Relaxed surfaces of Ba2Y3Te6 (C2/m)

Miller indices refer to the conventional cell with roughly a = 7.8 Å, b = 13.4 Å, c = 8.4 Å, beta = 108.0°. A slab's termination, or an adsorbate's site, needn't be the most stable one. Unless it was free, the lattice is the bulk crystal's, which may come from another functional.

A (10-1) slab (8 Ba, 24 Te and 12 Y atoms), relaxed in r2SCAN+rVV10:
44
Lattice="9.4459 0 0 0 13.3479 0 0 0 25.813" pbc="T T F"
Te 4.657 6.674 7.686
Te 4.714 2.215 7.804
Te 4.714 11.133 7.804
Ba 2.05 4.36 7.994
Ba 2.05 8.988 7.994
Te 8.886 6.674 8.099
Te 8.836 2.229 8.182
Te 8.836 11.119 8.182
Y 6.706 4.457 8.32
Y 6.706 8.891 8.32
Y 6.754 0 8.391
Ba 4.128 2.216 11.211
Ba 4.128 11.132 11.211
Y 8.888 2.258 11.315
Te 6.689 4.512 11.26
Y 8.903 6.674 11.326
Te 6.689 8.836 11.26
Y 8.888 11.09 11.315
Te 1.535 0 11.362
Te 6.737 0 11.388
Te 1.608 4.49 11.381
Te 1.608 8.858 11.381
Te 8.822 2.184 14.432
Te 3.693 6.674 14.425
Te 8.822 11.164 14.432
Y 1.528 0 14.487
Y 1.543 4.416 14.498
Te 8.895 6.674 14.451
Y 1.543 8.932 14.498
Te 3.741 2.162 14.553
Ba 6.303 4.458 14.602
Ba 6.303 8.89 14.602
Te 3.741 11.186 14.553
Y 3.676 6.674 17.422
Y 3.724 2.217 17.493
Y 3.724 11.13 17.493
Te 1.594 4.445 17.631
Te 1.594 8.902 17.631
Te 1.544 0 17.714
Ba 8.381 2.314 17.819
Ba 8.381 11.034 17.819
Te 5.717 4.459 18.009
Te 5.717 8.889 18.009
Te 5.774 0 18.127

A (131) slab (8 Ba, 24 Te and 12 Y atoms), relaxed in r2SCAN+rVV10:
44
Lattice="10.4487 0 0 -4.7829 12.0751 0 0 0 25.8106" pbc="T T F"
Te -1.043 6.642 7.728
Te 7.59 2.579 7.802
Te 0.949 10.619 7.79
Ba 6.08 5.653 7.993
Ba -2.405 9.851 8.003
Te 4.695 8.849 8.125
Te 0.894 0.851 8.183
Te 2.764 4.836 8.156
Y -0.092 3.765 8.32
Y 1.764 7.729 8.321
Y 3.717 11.797 8.395
Ba 7.074 2.829 11.208
Ba 0.391 10.875 11.199
Y 0.93 0.798 11.316
Te -0.082 3.794 11.266
Y 2.851 4.833 11.307
Te 1.764 7.733 11.266
Y 4.707 8.845 11.332
Te 3.79 1.913 11.372
Te 5.752 5.96 11.379
Te -2.86 9.912 11.377
Te 3.696 11.775 11.393
Te 0.851 0.794 14.432
Te 2.813 4.841 14.439
Te -1.876 7.054 14.418
Te 4.68 8.918 14.433
Y 3.751 1.921 14.503
Te 6.685 2.96 14.545
Y 5.673 5.956 14.494
Y -2.887 9.985 14.479
Te 0.056 11.096 14.545
Ba -0.472 3.925 14.603
Ba 1.429 7.954 14.611
Y -1.897 7.032 17.416
Y 6.695 2.989 17.49
Y 0.056 11.1 17.49
Te 5.708 5.903 17.628
Te 3.839 1.918 17.655
Te -2.876 9.98 17.686
Ba 0.523 1.101 17.817
Ba 4.225 8.978 17.807
Te -0.987 4.175 18.009
Te 0.871 8.21 18.021
Te 7.645 0.112 18.083

A (001) slab (4 Ba, 12 Te and 6 Y atoms), relaxed in r2SCAN+rVV10:
22
Lattice="7.699 0 0 3.8495 6.6739 0 0 0 31.6773" pbc="T T F"
Ba 3.849 4.466 8.256
Te 1.305 0.057 10.124
Te 5.155 2.183 10.111
Te 8.918 4.457 10.111
Y 2.572 2.255 11.865
Y 6.401 4.446 11.865
Y 10.252 6.67 11.865
Te 3.8 0.007 13.593
Te 7.711 2.196 13.593
Te 3.863 4.494 13.618
Ba 5.127 2.219 15.84
Ba 8.96 4.454 15.838
Te 2.525 2.18 18.059
Te 6.376 4.478 18.084
Te 10.288 6.667 18.085
Y 3.835 0.004 19.812
Y 7.686 2.228 19.812
Y 3.816 4.419 19.812
Te 5.169 2.217 21.567
Te 8.932 4.491 21.566
Te 5.083 6.617 21.553
Ba 2.539 2.208 23.421

A (010) slab (8 Ba, 24 Te and 12 Y atoms), relaxed in r2SCAN+rVV10:
44
Lattice="9.4459 0 0 -1.1015 12.9411 0 0 0 29.1479" pbc="T T F"
Te 1.446 6.806 7.826
Te 1.624 12.605 7.826
Y 1.535 9.706 8.373
Ba 0.047 0.111 9.899
Ba 4.125 6.36 9.899
Te 4.622 2.999 10.072
Te 8.996 3.471 10.072
Te -0.747 9.553 10.173
Te 3.818 9.858 10.173
Y 4.415 0.003 10.317
Y -0.243 6.467 10.317
Y 6.809 3.235 12.233
Te 6.855 0.14 12.257
Te 6.763 6.33 12.257
Ba 2.086 3.235 12.389
Y 1.535 9.706 12.421
Ba 6.258 9.706 12.45
Te 1.811 6.637 12.489
Te 1.26 12.775 12.489
Y 4.709 0 14.574
Te 4.741 3.115 14.574
Te 8.877 3.355 14.574
Y -0.537 6.471 14.574
Te -0.603 9.57 14.574
Te 3.673 9.841 14.574
Te 1.811 6.637 16.659
Y 1.535 9.706 16.727
Ba 6.258 9.706 16.698
Te 1.26 12.775 16.659
Ba 2.086 3.235 16.759
Te 6.855 0.14 16.891
Y 6.809 3.235 16.915
Te 6.763 6.33 16.891
Y 4.415 0.003 18.831
Y -0.243 6.467 18.831
Te -0.747 9.553 18.975
Te 3.818 9.858 18.975
Te 4.622 2.999 19.075
Te 8.996 3.471 19.075
Ba 0.047 0.111 19.249
Ba 4.125 6.36 19.249
Y 1.535 9.706 20.775
Te 1.446 6.806 21.322
Te 1.624 12.605 21.322
